Relaxed surfaces of Y4Al4Ir3Co (Pm)

Miller indices refer to the conventional cell with roughly a = 6.8 Å, b = 4.2 Å, c = 7.9 Å, beta = 90.2°. A slab's termination, or an adsorbate's site, needn't be the most stable one. Unless it was free, the lattice is the bulk crystal's, which may come from another functional.

A (101) slab (24 Al, 6 Co, 18 Ir and 24 Y atoms), relaxed in r2SCAN with the first 24 atoms held:
72
Lattice="8.3264 0 0 -4.1632 10.4523 0 0 0 29.3659" pbc="T T F"
Y 0 6.99 12.848
Y 4.163 6.99 12.848
Co 2.082 4.952 12.859
Co 6.245 4.952 12.859
Y 2.082 2.099 13.178
Y 6.245 2.099 13.178
Al 0 10.201 13.657
Al 4.163 10.201 13.657
Ir -2.082 8.688 14.126
Ir 2.082 8.688 14.126
Al 0 4.286 14.245
Al 4.163 4.286 14.245
Al -2.082 6.193 15.071
Al 2.082 6.193 15.071
Ir 0 1.771 15.246
Ir 4.163 1.771 15.246
Al 2.082 0.264 15.715
Al 6.245 0.264 15.715
Y 0 8.407 16.202
Y 4.163 8.407 16.202
Y 2.082 3.458 16.518
Y 6.245 3.458 16.518
Ir 0 5.536 16.517
Ir 4.163 5.536 16.517
Y 0 2.532 7.725
Y 4.163 2.532 7.725
Co 2.082 0.448 7.96
Co 6.245 0.448 7.96
Y -2.082 8.128 7.988
Y 2.082 8.128 7.988
Al 0 5.64 8.496
Al 4.163 5.64 8.496
Ir 2.082 4.185 8.897
Ir 6.245 4.185 8.897
Al 0 10.236 9.042
Al 4.163 10.236 9.042
Al 2.082 1.782 9.931
Al 6.245 1.782 9.931
Ir 0 7.719 9.921
Ir 4.163 7.719 9.921
Al -2.082 6.23 10.493
Al 2.082 6.23 10.493
Y 0 3.942 11.008
Y 4.163 3.942 11.008
Ir 0 1.065 11.336
Ir 4.163 1.065 11.336
Y -2.082 9.418 11.298
Y 2.082 9.418 11.298
Co -2.082 9.417 18.022
Co 2.082 9.417 18.022
Y 0 1.026 18.058
Y 4.163 1.026 18.058
Y -2.082 6.58 18.385
Y 2.082 6.58 18.385
Al 0 4.248 18.885
Al 4.163 4.248 18.885
Ir 2.082 2.735 19.443
Ir 6.245 2.735 19.443
Al 0 8.709 19.405
Al 4.163 8.709 19.405
Al 2.082 0.217 20.278
Al 6.245 0.217 20.278
Ir 0 6.277 20.485
Ir 4.163 6.277 20.485
Al 2.082 4.834 20.866
Al 6.245 4.834 20.866
Y 0 2.356 21.401
Y 4.163 2.356 21.401
Ir 0 10.043 21.472
Ir 4.163 10.043 21.472
Y -2.082 7.962 21.692
Y 2.082 7.962 21.692

A (10-1) slab (24 Al, 6 Co, 18 Ir and 24 Y atoms), relaxed in r2SCAN with the first 24 atoms held:
72
Lattice="8.3264 0 0 -4.1632 10.5029 0 0 0 29.3344" pbc="T T F"
Y -2.082 10.194 12.823
Y 2.082 10.194 12.823
Ir 0 1.786 12.853
Ir 4.163 1.786 12.853
Y 0 4.664 13.202
Y 4.163 4.664 13.202
Al -2.082 6.979 13.674
Al 2.082 6.979 13.674
Ir 0 8.503 14.118
Ir 4.163 8.503 14.118
Al 2.082 2.464 14.278
Al 6.245 2.464 14.278
Al 0 0.5 15.081
Al 4.163 0.5 15.081
Co 2.082 4.965 15.218
Co 6.245 4.965 15.218
Al 0 6.432 15.679
Al 4.163 6.432 15.679
Y -2.082 8.8 16.174
Y 2.082 8.8 16.174
Ir 2.082 1.18 16.512
Ir 6.245 1.18 16.512
Y 0 3.275 16.494
Y 4.163 3.275 16.494
Y 2.082 4.199 7.713
Y 6.245 4.199 7.713
Ir 0 6.32 7.887
Ir 4.163 6.32 7.887
Y 0 9.112 8.007
Y 4.163 9.112 8.007
Al 2.082 1.016 8.565
Al 6.245 1.016 8.565
Ir 0 2.503 8.922
Ir 4.163 2.503 8.922
Al -2.082 6.974 9.072
Al 2.082 6.974 9.072
Al 0 4.956 9.928
Al 4.163 4.956 9.928
Co -2.082 9.461 9.917
Co 2.082 9.461 9.917
Al 0 0.425 10.479
Al 4.163 0.425 10.479
Y 2.082 2.796 10.995
Y 6.245 2.796 10.995
Ir -2.082 5.682 11.348
Ir 2.082 5.682 11.348
Y 0 7.789 11.304
Y 4.163 7.789 11.304
Y -2.082 5.675 18.015
Y 2.082 5.675 18.015
Ir 0 7.788 18.009
Ir 4.163 7.788 18.009
Y 0 0.171 18.351
Y 4.163 0.171 18.351
Al 2.082 2.487 18.872
Al 6.245 2.487 18.872
Ir 0 4.002 19.432
Ir 4.163 4.002 19.432
Al -2.082 8.504 19.415
Al 2.082 8.504 19.415
Al 0 6.502 20.282
Al 4.163 6.502 20.282
Co 2.082 0.47 20.405
Co 6.245 0.47 20.405
Al 0 1.865 20.823
Al 4.163 1.865 20.823
Y 2.082 4.371 21.378
Y 6.245 4.371 21.378
Ir -2.082 7.178 21.473
Ir 2.082 7.178 21.473
Y 0 9.243 21.629
Y 4.163 9.243 21.629

A (100) slab (16 Al, 4 Co, 12 Ir and 16 Y atoms), relaxed in r2SCAN with the first 20 atoms held:
48
Lattice="7.9188 0 0 0 8.3264 0 0 0 28.5833" pbc="T T F"
Al 4.359 0 11.832
Al 4.359 4.163 11.832
Co 2.947 2.082 12.441
Co 2.947 6.245 12.441
Ir 6.913 0 12.727
Ir 6.913 4.163 12.727
Al 0.44 2.082 13.363
Al 0.44 6.245 13.363
Y 5.308 2.082 14.072
Y 5.308 6.245 14.072
Y 2.501 0 14.511
Y 2.501 4.163 14.511
Al 7.396 0 15.254
Al 7.396 4.163 15.254
Ir 0.926 2.082 15.893
Ir 0.926 6.245 15.893
Ir 4.874 0 16.158
Ir 4.874 4.163 16.158
Al 3.429 2.082 16.817
Al 3.429 6.245 16.817
Y 2.465 0 7.814
Y 2.465 4.163 7.814
Al 7.31 0 8.51
Al 7.31 4.163 8.51
Ir 0.959 2.082 8.997
Ir 0.959 6.245 8.997
Ir 4.816 0 9.341
Ir 4.816 4.163 9.341
Al 3.448 2.082 9.917
Al 3.448 6.245 9.917
Y 6.39 2.082 10.624
Y 6.39 6.245 10.624
Y 1.385 0 11.105
Y 1.385 4.163 11.105
Y 6.463 2.082 17.52
Y 6.463 6.245 17.52
Y 1.458 0 18.02
Y 1.458 4.163 18.02
Al 4.386 0 18.721
Al 4.386 4.163 18.721
Co 3.037 2.082 19.234
Co 3.037 6.245 19.234
Ir 6.894 0 19.64
Ir 6.894 4.163 19.64
Al 0.506 2.082 20.079
Al 0.506 6.245 20.079
Y 5.369 2.082 20.779
Y 5.369 6.245 20.779

A (11-2) slab (16 Al, 4 Co, 12 Ir and 16 Y atoms, net moment 0.2 μB), relaxed in r2SCAN with the first 24 atoms held:
48
Lattice="8.0253 0 0 3.7389 10.6613 0 0 0 24.6449" pbc="T T F"
Al 5.629 10.147 10.294
Ir 4.305 5.401 10.375
Ir 7.246 8.098 10.403
Y 10.092 7.291 10.63
Y 7.863 1.817 10.794
Al 4.815 2.907 10.988
Al 2.136 4.121 10.993
Y 7.169 5.249 11.176
Y 8.638 10.446 11.383
Co 2.689 1.669 11.609
Ir 3.468 9.639 11.602
Al 5.088 7.589 11.708
Al 7.789 7.764 12.937
Ir 6.464 3.018 13.019
Ir 9.406 5.715 13.047
Y 4.226 4.908 13.273
Y 5.736 10.095 13.438
Al 6.975 0.524 13.632
Al 4.295 1.738 13.637
Y 1.304 2.866 13.82
Y 10.798 8.063 14.027
Ir 5.628 7.256 14.245
Co 8.588 9.947 14.253
Al 7.248 5.206 14.351
Al 7.819 1.714 7.764
Ir 10.184 7.743 7.935
Ir 5.145 10.488 7.946
Y 8.014 9.603 7.967
Y 5.789 4.064 8.25
Al 2.578 5.287 8.405
Al 8.088 6.409 8.442
Y 4.958 7.627 8.561
Y 2.783 2.08 8.764
Co 8.541 3.998 8.901
Ir 5.632 1.351 9.004
Al 10.944 9.918 9.026
Ir 3.512 3.334 15.646
Al 1.941 5.439 15.615
Ir 0.608 0.708 15.73
Y 6.348 2.604 15.91
Y 7.907 7.74 16.032
Al 4.769 8.904 16.23
Al 10.235 10.035 16.206
Y 3.382 0.605 16.383
Ir 7.734 4.872 16.699
Y 4.899 5.742 16.661
Co 2.715 7.629 16.667
Al 1.321 2.972 16.864
